Relaxed structures from a DFT study of Cr on Zr's site in HfZrO4 (P-1)

They can include metastable forms and reference structures, such as a clean host or a free molecule. Learned potentials proposed many of the starting structures, and made any amorphous part.

A periodic cell (CrHf12O48Zr11, charge +1, net moment 1 μB), relaxed in HSE06:
72
Lattice="-6.0065 5.1987 -5.2178 -6.0416 -5.2094 -5.2139 -3.3502 0.0228 10.493" pbc="T T T"
O -8.699 -0.921 -7.076
Cr -10.042 0.21 -6.895
Hf -7.36 -2.43 -6.275
O -9.279 1.397 -6.099
O -10.884 -1 -5.531
O -6.271 1.265 -5.101
O -6.288 -3.922 -5.047
O -11.506 1.505 -4.835
O -8.122 -1.691 -4.456
O -8.144 3.433 -4.511
Hf -9.803 -2.808 -4.104
Hf -4.724 -2.828 -4.081
Hf -9.888 2.428 -3.993
Zr -6.933 -0.22 -3.67
Zr -12.027 -0.141 -3.707
O -8.633 0.915 -3.398
O -10.487 -1.327 -2.766
O -5.341 3.827 -2.8
O -5.364 -1.388 -2.696
O -5.787 1.326 -2.473
O -10.908 1.359 -2.364
O -5.688 -3.977 -2.35
O -7.697 4.269 -1.868
O -2.56 -0.981 -1.83
O -12.789 -0.879 -1.8
O -7.665 -0.912 -1.816
Zr -14.465 0.238 -1.463
Zr -9.314 0.239 -1.476
Zr -4.236 0.22 -1.498
Hf -6.39 2.897 -1.111
Hf -6.441 -2.42 -1.019
O -8.127 1.74 -0.763
O -3.021 1.697 -0.779
O -8.169 -3.507 -0.732
O -10.038 -1.262 -0.106
O -4.899 -1.216 -0.075
O -5.344 1.359 0.146
O -10.454 1.282 0.199
O -12.347 -1.709 0.823
O -7.291 -1.62 0.802
O -7.146 3.551 0.767
Hf -8.94 -2.813 1.123
Hf -8.867 2.424 1.092
Zr -0.904 -0.262 1.529
Zr -11.113 -0.231 1.516
Zr -6.057 -0.181 1.547
O -7.754 -4.266 1.896
O -12.917 0.779 1.926
O -7.748 0.933 1.886
O -2.578 0.935 1.852
O -4.489 -1.317 2.544
O -9.551 3.856 2.541
O -9.665 -1.346 2.561
O -10.072 -3.873 2.811
O -10.107 1.327 2.807
O -4.909 1.354 2.766
O -6.798 -0.895 3.445
Zr -3.347 0.248 3.74
Zr -8.485 0.234 3.77
Hf -5.574 2.842 4.139
Hf -5.601 -2.371 4.214
Hf -10.619 2.86 4.163
O -7.288 1.729 4.468
O -7.278 -3.515 4.558
O -4.021 -1.25 5.148
O -9.141 3.948 5.122
O -9.132 -1.272 5.175
O -4.466 1.287 5.387
O -6.332 -1.749 6.106
Hf -8.01 2.384 6.362
Zr -5.132 -0.215 6.792
O -6.831 0.885 7.095

A periodic cell (CrHf12O48Zr11, net moment 2 μB), relaxed in HSE06:
72
Lattice="-6.0065 5.1987 -5.2178 -6.0416 -5.2094 -5.2139 -3.3502 0.0228 10.493" pbc="T T T"
O -8.664 -0.88 -7.063
Cr -10.069 0.237 -6.939
Hf -7.366 -2.406 -6.288
Hf -7.359 2.794 -6.326
O -9.188 1.57 -6.087
O -10.898 -1.183 -5.327
O -6.274 -3.922 -5.072
O -6.257 1.265 -5.101
O -11.496 1.404 -4.922
O -8.123 3.442 -4.47
O -8.104 -1.709 -4.437
Hf -9.837 -2.773 -4.124
Hf -9.858 2.359 -4.092
Zr -12.018 -0.184 -3.691
Zr -6.915 -0.223 -3.683
O -8.619 0.885 -3.393
O -5.347 -1.372 -2.718
O -10.466 -1.336 -2.694
O -5.269 3.887 -2.735
O -5.788 1.364 -2.482
O -5.692 -3.949 -2.416
O -10.904 1.342 -2.408
O -12.792 -0.886 -1.781
O -7.634 -0.896 -1.8
O -2.548 -0.924 -1.829
O -7.652 4.298 -1.843
Zr -14.485 0.224 -1.467
Zr -9.31 0.235 -1.475
Zr -4.237 0.228 -1.507
Hf -6.382 2.894 -1.068
Hf -6.427 -2.432 -1.042
O -8.178 -3.492 -0.761
O -8.128 1.74 -0.762
O -3.034 1.724 -0.799
O -10.02 -1.257 -0.084
O -4.894 -1.246 -0.104
O -5.348 1.304 0.138
O -10.461 1.288 0.175
O -12.341 -1.698 0.837
O -7.255 -1.668 0.81
O -7.192 3.533 0.801
Hf -8.93 -2.814 1.122
Hf -8.884 2.412 1.107
Zr -11.113 -0.21 1.531
Zr -6.03 -0.207 1.533
Zr -0.891 -0.242 1.526
O -2.579 0.916 1.825
O -7.765 -4.3 1.875
O -12.813 0.915 1.9
O -7.732 0.911 1.865
O -4.465 -1.342 2.507
O -9.577 3.853 2.54
O -9.637 -1.342 2.558
O -10.074 -3.859 2.798
O -10.057 1.332 2.79
O -4.908 1.356 2.752
O -6.774 -0.887 3.436
Zr -3.335 0.241 3.711
Zr -8.464 0.243 3.762
Hf -5.573 -2.374 4.177
Hf -5.553 2.841 4.157
O -7.28 -3.497 4.51
O -7.273 1.737 4.472
O -4.008 -1.249 5.128
O -9.148 3.941 5.14
O -9.133 -1.257 5.157
O -4.461 1.29 5.376
O -6.327 -1.708 6.062
Hf -8.045 -2.798 6.383
Hf -8.02 2.414 6.361
Zr -5.131 -0.206 6.779
O -6.84 0.899 7.082

A periodic cell (CrHf12O48Zr11, charge -1, net moment 3 μB), relaxed in HSE06:
72
Lattice="-6.0065 5.1987 -5.2178 -6.0416 -5.2094 -5.2139 -3.3502 0.0228 10.493" pbc="T T T"
O -8.534 -0.888 -7.044
Cr -10.15 0.14 -6.958
Hf -7.368 -2.375 -6.308
Hf -7.423 2.761 -6.301
O -9.138 1.65 -6.038
O -10.909 -1.2 -5.319
O -6.265 -3.939 -5.092
O -6.246 1.257 -5.097
O -11.511 1.4 -4.928
O -8.09 -1.732 -4.409
O -8.105 3.458 -4.433
Hf -9.836 -2.777 -4.126
Hf -9.83 2.339 -4.14
Zr -12.021 -0.181 -3.689
Zr -6.911 -0.229 -3.685
O -8.613 0.876 -3.376
O -10.465 -1.337 -2.694
O -5.328 -1.349 -2.723
O -5.265 3.885 -2.727
O -5.792 -3.89 -2.462
O -5.794 1.374 -2.482
O -10.906 1.331 -2.411
O -12.795 -0.884 -1.778
O -7.628 -0.891 -1.792
O -2.531 -0.884 -1.815
O -7.641 4.313 -1.825
Zr -14.505 0.217 -1.466
Zr -9.315 0.235 -1.469
Zr -4.235 0.236 -1.508
Hf -6.421 -2.435 -1.058
Hf -6.394 2.888 -1.059
O -8.191 -3.481 -0.775
O -8.134 1.739 -0.756
O -3.042 1.739 -0.801
O -10.026 -1.259 -0.083
O -4.897 -1.237 -0.11
O -5.353 1.301 0.139
O -10.463 1.287 0.179
O -12.342 -1.709 0.835
O -7.251 -1.671 0.814
O -7.197 3.527 0.811
Hf -8.927 -2.812 1.117
Hf -8.896 2.41 1.123
Zr -6.022 -0.218 1.534
Zr -0.877 -0.213 1.529
Zr -11.133 -0.215 1.569
O -2.603 0.895 1.81
O -7.77 -4.305 1.869
O -12.845 0.885 1.875
O -7.719 0.916 1.865
O -9.571 -1.336 2.538
O -4.464 -1.348 2.502
O -9.58 3.866 2.53
O -10.077 -3.845 2.785
O -10.036 1.347 2.784
O -4.91 1.36 2.751
O -6.761 -0.88 3.445
Zr -3.338 0.236 3.707
Zr -8.465 0.241 3.758
Hf -5.572 -2.382 4.173
Hf -5.554 2.844 4.158
O -7.287 -3.489 4.491
O -7.269 1.736 4.47
O -4.006 -1.252 5.121
O -9.128 -1.258 5.157
O -9.141 3.939 5.153
O -4.464 1.285 5.37
O -6.318 -1.719 6.07
Hf -8.047 -2.819 6.388
Hf -8.028 2.417 6.353
Zr -5.132 -0.206 6.778
O -6.845 0.9 7.075

A periodic cell (CrHf12O48Zr11, charge -2, net moment 4 μB), relaxed in HSE06:
72
Lattice="-6.0065 5.1987 -5.2178 -6.0416 -5.2094 -5.2139 -3.3502 0.0228 10.493" pbc="T T T"
O -8.485 -0.838 -6.972
Hf -7.357 -2.362 -6.302
Cr -10.046 0.175 -6.263
Hf -7.344 2.851 -6.279
O -9.04 1.851 -5.996
O -10.963 -1.341 -5.248
O -6.264 -3.935 -5.138
O -6.253 1.28 -5.078
O -11.387 1.285 -5.047
O -8.102 -1.735 -4.379
O -8.07 3.515 -4.38
Hf -9.84 -2.811 -4.096
Hf -9.775 2.41 -4.117
Zr -12.042 -0.21 -3.665
Zr -6.901 -0.228 -3.66
O -8.61 0.887 -3.377
O -5.432 3.76 -2.751
O -10.463 -1.328 -2.675
O -5.297 -1.32 -2.696
O -5.983 -3.757 -2.585
O -5.814 1.309 -2.449
O -10.929 1.354 -2.442
O -7.64 -0.881 -1.767
O -2.49 -0.817 -1.794
O -12.779 -0.841 -1.748
O -7.653 4.354 -1.748
Zr -9.359 0.235 -1.468
Zr -4.237 0.231 -1.492
Zr -14.506 0.261 -1.477
Hf -6.427 -2.431 -1.09
Hf -6.436 2.853 -1.073
O -8.209 -3.443 -0.767
O -8.172 1.742 -0.761
O -3.054 1.761 -0.79
O -4.894 -1.26 -0.088
O -10.038 -1.245 -0.067
O -10.487 1.304 0.164
O -5.363 1.259 0.152
O -7.21 -1.719 0.846
O -7.222 3.506 0.845
O -12.35 -1.732 0.872
Hf -8.948 -2.772 1.133
Hf -8.928 2.409 1.13
Zr -6.032 -0.215 1.55
Zr -11.251 -0.163 1.63
Zr -0.828 -0.172 1.58
O -7.763 -4.304 1.831
O -12.869 0.929 1.753
O -7.745 0.896 1.842
O -2.645 0.863 1.821
O -4.464 -1.327 2.525
O -9.562 3.903 2.527
O -9.553 -1.315 2.558
O -10.074 -3.814 2.761
O -10.037 1.398 2.793
O -4.938 1.38 2.766
O -6.754 -0.833 3.467
Zr -3.345 0.253 3.723
Zr -8.487 0.249 3.752
Hf -5.582 -2.365 4.178
Hf -5.567 2.852 4.183
O -7.324 -3.408 4.424
O -7.295 1.766 4.453
O -4.01 -1.237 5.135
O -9.146 -1.223 5.176
O -9.091 3.982 5.154
O -4.479 1.303 5.374
O -6.323 -1.685 6.069
Hf -8.062 -2.818 6.396
Hf -8.05 2.418 6.38
Zr -5.141 -0.186 6.782
O -6.854 0.912 7.086

A periodic cell (CrHf12O48Zr11, charge +2), relaxed in DD-RSH-CAM:
72
Lattice="-6.0065 5.1987 -5.2178 -6.0416 -5.2094 -5.2139 -3.3502 0.0228 10.493" pbc="T T T"
O -8.787 -0.857 -7.11
Cr -10.051 0.22 -6.86
Hf -7.328 -2.461 -6.249
O -9.309 1.386 -6.076
O -10.89 -0.729 -5.765
O -6.258 1.255 -5.105
O -6.274 -3.917 -5.017
O -11.522 1.563 -4.76
O -8.16 -1.658 -4.504
O -8.155 3.435 -4.547
Hf -9.738 -2.878 -4.038
Hf -9.882 2.439 -3.956
Zr -6.935 -0.238 -3.666
Zr -12.081 -0.086 -3.652
Zr -6.914 4.872 -3.711
O -8.619 0.929 -3.374
O -5.436 3.715 -2.854
O -10.525 -1.33 -2.843
O -5.392 -1.436 -2.686
O -5.782 1.247 -2.454
O -5.561 -4.042 -2.284
O -10.889 1.352 -2.333
O -7.706 -0.963 -1.854
O -2.562 -1 -1.851
O -7.723 4.215 -1.902
O -12.804 -0.882 -1.812
Zr -9.316 0.218 -1.484
Zr -4.213 0.212 -1.49
Zr -14.468 0.243 -1.437
Hf -6.448 2.826 -1.152
Hf -6.446 -2.403 -0.981
O -8.112 1.708 -0.754
O -8.138 -3.542 -0.686
O -3.003 1.691 -0.749
O -10.069 -1.266 -0.134
O -4.922 -1.177 -0.061
O -10.418 1.291 0.208
O -5.307 1.428 0.163
O -7.099 3.592 0.705
O -12.361 -1.705 0.802
O -7.325 -1.571 0.77
Hf -8.953 -2.793 1.13
Hf -8.849 2.437 1.093
Zr -11.138 -0.203 1.479
Zr -6.062 -0.166 1.558
O -7.76 -4.225 1.944
O -12.907 0.797 1.905
O -2.513 0.933 1.909
O -7.722 0.973 1.906
O -9.546 3.856 2.528
O -9.74 -1.341 2.562
O -4.502 -1.311 2.555
O -10.06 -3.883 2.838
O -10.093 1.325 2.806
O -4.861 1.335 2.795
O -6.826 -0.92 3.405
Zr -8.492 0.229 3.762
Zr -3.324 0.233 3.772
Hf -5.59 2.831 4.131
Hf -10.601 2.86 4.142
Hf -5.603 -2.361 4.212
O -7.271 1.695 4.472
O -7.264 -3.524 4.571
O -9.151 3.945 5.098
O -9.138 -1.281 5.174
O -4.015 -1.253 5.15
O -4.445 1.291 5.409
O -6.336 -1.712 6.076
Hf -7.996 2.345 6.349
Hf -8.036 -2.801 6.416
Zr -5.123 -0.211 6.8
O -6.808 0.896 7.129

A periodic cell (CrHf12O48Zr11, charge +1, net moment 1 μB), relaxed in DD-RSH-CAM:
72
Lattice="-6.0065 5.1987 -5.2178 -6.0416 -5.2094 -5.2139 -3.3502 0.0228 10.493" pbc="T T T"
O -8.711 -0.941 -7.1
Cr -10.043 0.204 -6.906
Hf -7.366 -2.426 -6.277
O -9.302 1.349 -6.086
O -10.91 -0.983 -5.558
O -6.258 1.268 -5.095
O -6.274 -3.918 -5.033
O -11.504 1.526 -4.809
O -8.13 -1.68 -4.469
O -8.15 3.434 -4.533
Hf -9.791 -2.818 -4.094
Hf -4.72 -2.828 -4.078
Hf -9.887 2.435 -3.973
Zr -6.938 -0.224 -3.667
Zr -12.033 -0.137 -3.713
O -8.626 0.925 -3.38
O -10.504 -1.328 -2.783
O -5.378 3.808 -2.826
O -5.378 -1.394 -2.701
O -5.769 1.314 -2.464
O -5.665 -3.988 -2.33
O -10.889 1.36 -2.348
O -7.711 4.251 -1.89
O -2.567 -0.998 -1.847
O -12.803 -0.893 -1.827
O -7.679 -0.928 -1.833
Zr -14.457 0.243 -1.464
Zr -9.311 0.236 -1.469
Zr -4.227 0.22 -1.495
Hf -6.393 2.897 -1.117
Hf -6.44 -2.42 -1.013
O -3.005 1.673 -0.755
O -8.156 -3.524 -0.711
O -8.12 1.723 -0.747
O -10.056 -1.264 -0.114
O -4.909 -1.208 -0.078
O -10.441 1.284 0.213
O -5.33 1.37 0.154
O -7.159 3.573 0.742
O -12.36 -1.694 0.799
O -7.3 -1.6 0.782
Hf -8.935 -2.807 1.127
Hf -8.862 2.424 1.092
Zr -0.913 -0.268 1.52
Zr -11.123 -0.231 1.515
Zr -6.062 -0.174 1.546
O -7.74 -4.245 1.915
O -12.903 0.795 1.937
O -2.565 0.941 1.875
O -7.732 0.953 1.904
O -4.502 -1.311 2.541
O -9.561 3.861 2.53
O -9.681 -1.341 2.551
O -10.055 -3.873 2.821
O -10.089 1.329 2.82
O -4.89 1.351 2.778
O -6.812 -0.911 3.421
Zr -3.339 0.248 3.744
Zr -8.482 0.233 3.769
Hf -5.582 2.844 4.133
Hf -5.606 -2.369 4.215
Hf -10.602 2.872 4.156
O -7.276 1.707 4.484
O -7.267 -3.529 4.576
O -4.031 -1.251 5.143
O -9.148 3.954 5.108
O -9.144 -1.271 5.169
O -4.449 1.288 5.397
O -6.347 -1.721 6.084
Hf -8.003 2.377 6.363
Zr -5.134 -0.213 6.794
O -6.812 0.906 7.121

A periodic cell (CrHf12O48Zr11, net moment 2 μB), relaxed in DD-RSH-CAM:
72
Lattice="-6.0065 5.1987 -5.2178 -6.0416 -5.2094 -5.2139 -3.3502 0.0228 10.493" pbc="T T T"
O -8.683 -0.889 -7.085
Cr -10.07 0.238 -6.934
Hf -7.374 -2.4 -6.292
Hf -7.364 2.791 -6.328
O -9.18 1.546 -6.067
O -10.912 -1.185 -5.336
O -6.261 -3.917 -5.062
O -6.242 1.266 -5.091
O -11.49 1.41 -4.91
O -8.117 -1.689 -4.46
O -8.133 3.458 -4.491
Hf -9.828 -2.776 -4.121
Hf -9.852 2.359 -4.093
Zr -12.028 -0.184 -3.692
Zr -6.922 -0.226 -3.685
O -8.604 0.905 -3.371
O -5.362 -1.371 -2.727
O -10.484 -1.334 -2.706
O -5.287 3.888 -2.745
O -5.771 1.358 -2.473
O -5.67 -3.953 -2.403
O -10.889 1.34 -2.402
O -2.561 -0.946 -1.853
O -7.663 4.277 -1.867
O -12.809 -0.909 -1.807
O -7.652 -0.919 -1.825
Zr -14.478 0.224 -1.467
Zr -9.305 0.235 -1.475
Zr -4.226 0.228 -1.504
Hf -6.389 2.891 -1.069
Hf -6.432 -2.428 -1.04
O -3.019 1.703 -0.774
O -8.163 -3.514 -0.737
O -8.116 1.717 -0.74
O -10.035 -1.258 -0.092
O -4.908 -1.245 -0.113
O -5.334 1.308 0.148
O -10.449 1.289 0.185
O -12.356 -1.674 0.812
O -7.268 -1.647 0.787
O -7.208 3.555 0.775
Hf -8.924 -2.813 1.123
Hf -8.879 2.411 1.108
Zr -11.122 -0.208 1.531
Zr -6.036 -0.207 1.533
Zr -0.897 -0.245 1.521
O -2.559 0.936 1.85
O -7.75 -4.275 1.9
O -12.798 0.937 1.931
O -7.714 0.935 1.889
O -9.655 -1.34 2.546
O -4.479 -1.34 2.497
O -9.593 3.856 2.53
O -10.058 -3.86 2.808
O -10.039 1.329 2.797
O -4.89 1.352 2.762
O -6.791 -0.91 3.411
Zr -3.326 0.24 3.713
Zr -8.458 0.243 3.762
Hf -5.579 -2.374 4.174
Hf -5.559 2.842 4.155
O -7.266 -3.52 4.534
O -7.259 1.713 4.496
O -9.144 -1.26 5.147
O -4.021 -1.252 5.117
O -9.16 3.938 5.13
O -4.447 1.292 5.386
O -6.34 -1.685 6.036
Hf -8.037 -2.798 6.383
Hf -8.014 2.412 6.362
Zr -5.137 -0.207 6.779
O -6.821 0.923 7.107

A periodic cell (CrHf12O48Zr11, charge -1, net moment 3 μB), relaxed in DD-RSH-CAM:
72
Lattice="-6.0065 5.1987 -5.2178 -6.0416 -5.2094 -5.2139 -3.3502 0.0228 10.493" pbc="T T T"
O -8.548 -0.911 -7.068
Cr -10.145 0.141 -6.956
Hf -7.372 -2.375 -6.311
Hf -7.425 2.762 -6.301
O -9.128 1.634 -6.015
O -10.923 -1.204 -5.327
O -6.251 -3.937 -5.082
O -6.234 1.258 -5.086
O -11.503 1.408 -4.914
O -8.116 3.481 -4.454
O -8.103 -1.712 -4.433
Hf -9.828 -2.779 -4.123
Hf -9.824 2.342 -4.138
Zr -12.03 -0.181 -3.691
Zr -6.919 -0.232 -3.686
O -8.597 0.898 -3.354
O -10.484 -1.335 -2.705
O -5.343 -1.347 -2.732
O -5.281 3.889 -2.736
O -5.776 -3.888 -2.45
O -5.777 1.369 -2.472
O -10.892 1.328 -2.403
O -12.812 -0.907 -1.803
O -7.647 -0.914 -1.817
O -2.548 -0.908 -1.84
O -7.653 4.292 -1.847
Zr -14.498 0.218 -1.465
Zr -9.31 0.234 -1.469
Zr -4.228 0.236 -1.508
Hf -6.427 -2.433 -1.057
Hf -6.4 2.886 -1.06
O -3.027 1.715 -0.776
O -8.178 -3.503 -0.749
O -8.122 1.717 -0.733
O -10.04 -1.261 -0.093
O -4.911 -1.237 -0.119
O -5.339 1.304 0.149
O -10.45 1.29 0.188
O -12.357 -1.687 0.811
O -7.263 -1.65 0.792
O -7.212 3.55 0.786
Hf -8.921 -2.811 1.119
Hf -8.891 2.409 1.124
Zr -6.029 -0.219 1.533
Zr -0.88 -0.212 1.529
Zr -11.141 -0.215 1.568
O -2.585 0.917 1.836
O -7.755 -4.282 1.893
O -12.829 0.905 1.897
O -7.702 0.938 1.889
O -9.587 -1.333 2.527
O -4.48 -1.343 2.494
O -9.595 3.87 2.519
O -10.06 -3.849 2.794
O -10.021 1.343 2.793
O -4.893 1.356 2.762
O -6.778 -0.902 3.421
Zr -3.33 0.236 3.709
Zr -8.459 0.242 3.758
Hf -5.578 -2.383 4.171
Hf -5.56 2.845 4.156
O -7.274 -3.51 4.511
O -7.255 1.713 4.494
O -9.14 -1.26 5.147
O -4.019 -1.254 5.111
O -9.152 3.937 5.144
O -4.451 1.287 5.381
O -6.332 -1.696 6.045
Hf -8.04 -2.822 6.389
Hf -8.024 2.416 6.354
Zr -5.138 -0.207 6.777
O -6.827 0.924 7.1

A periodic cell (CrHf12O48Zr11, charge -2, net moment 4 μB), relaxed in DD-RSH-CAM:
72
Lattice="-6.0065 5.1987 -5.2178 -6.0416 -5.2094 -5.2139 -3.3502 0.0228 10.493" pbc="T T T"
O -8.491 -0.874 -7.009
Hf -7.364 -2.362 -6.299
Cr -10.049 0.164 -6.285
Hf -7.352 2.851 -6.274
O -9.017 1.833 -5.965
O -10.98 -1.352 -5.248
O -6.248 -3.933 -5.13
O -6.237 1.282 -5.067
O -11.371 1.286 -5.034
O -8.119 -1.71 -4.401
O -8.084 3.545 -4.397
Hf -9.837 -2.81 -4.1
Hf -9.769 2.414 -4.123
Zr -12.05 -0.207 -3.672
Zr -6.911 -0.225 -3.664
O -8.604 0.906 -3.356
O -5.459 3.752 -2.762
O -10.483 -1.324 -2.682
O -5.314 -1.317 -2.705
O -5.972 -3.757 -2.581
O -5.798 1.3 -2.437
O -10.911 1.354 -2.427
O -12.793 -0.865 -1.775
O -7.652 -0.904 -1.793
O -2.505 -0.842 -1.82
O -7.668 4.338 -1.766
Zr -9.351 0.232 -1.466
Zr -4.227 0.227 -1.488
Zr -14.5 0.26 -1.472
Hf -6.432 -2.431 -1.083
Hf -6.446 2.851 -1.075
O -3.04 1.735 -0.768
O -8.193 -3.468 -0.746
O -8.158 1.719 -0.74
O -4.904 -1.264 -0.098
O -10.047 -1.249 -0.078
O -10.473 1.307 0.171
O -5.35 1.257 0.161
O -12.364 -1.705 0.848
O -7.224 -1.695 0.825
O -7.242 3.529 0.822
Hf -8.94 -2.773 1.13
Hf -8.925 2.408 1.131
Zr -6.039 -0.217 1.546
Zr -11.254 -0.163 1.629
Zr -0.838 -0.17 1.579
O -2.632 0.889 1.85
O -12.838 0.966 1.775
O -7.748 -4.282 1.858
O -7.729 0.919 1.866
O -9.56 -1.315 2.547
O -4.478 -1.323 2.517
O -9.579 3.907 2.517
O -10.057 -3.815 2.771
O -10.019 1.396 2.802
O -4.923 1.38 2.776
O -6.771 -0.856 3.442
Zr -3.339 0.254 3.729
Zr -8.482 0.249 3.755
Hf -5.587 -2.362 4.181
Hf -5.571 2.852 4.186
O -7.31 -3.43 4.444
O -7.28 1.742 4.476
O -4.024 -1.237 5.129
O -9.104 3.98 5.141
O -9.162 -1.224 5.169
O -4.466 1.306 5.385
O -6.338 -1.656 6.046
Hf -8.053 -2.818 6.394
Hf -8.048 2.42 6.379
Zr -5.149 -0.184 6.782
O -6.84 0.938 7.111
